Relaxed point defects in SrLiPd4 (Cmmm)

Each is one defect in a periodic cell, named by the atoms that it adds and removes. Nearby atoms may have rearranged, and its site needn't be the most stable one. Unless it was free, the lattice is the bulk crystal's, which may come from another functional.

One interstitial H atom (HLi2Pd8Sr2), relaxed in LDA with the lattice free:
13
Lattice="5.3988 -0.0244 0 -8.0783 -4.3968 4.3592 -8.0783 -4.3968 -4.3592" pbc="T T T"
Li -5.362 -4.411 -2.213
Pd -9.41 -6.613 -2.135
Pd -4.031 -2.204 -2.117
Pd -13.271 -7.358 -0.042
Pd -5.55 -5.867 -0.042
Sr -2.782 -4.392 -0.04
Pd -0.111 -2.961 -0.016
Pd -2.553 -1.47 -0.016
H -9.41 -6.613 0.365
Pd -9.41 -6.613 2.12
Li -5.38 -4.418 2.146
Pd -4.031 -2.204 2.066
Sr -7.96 -4.437 4.319
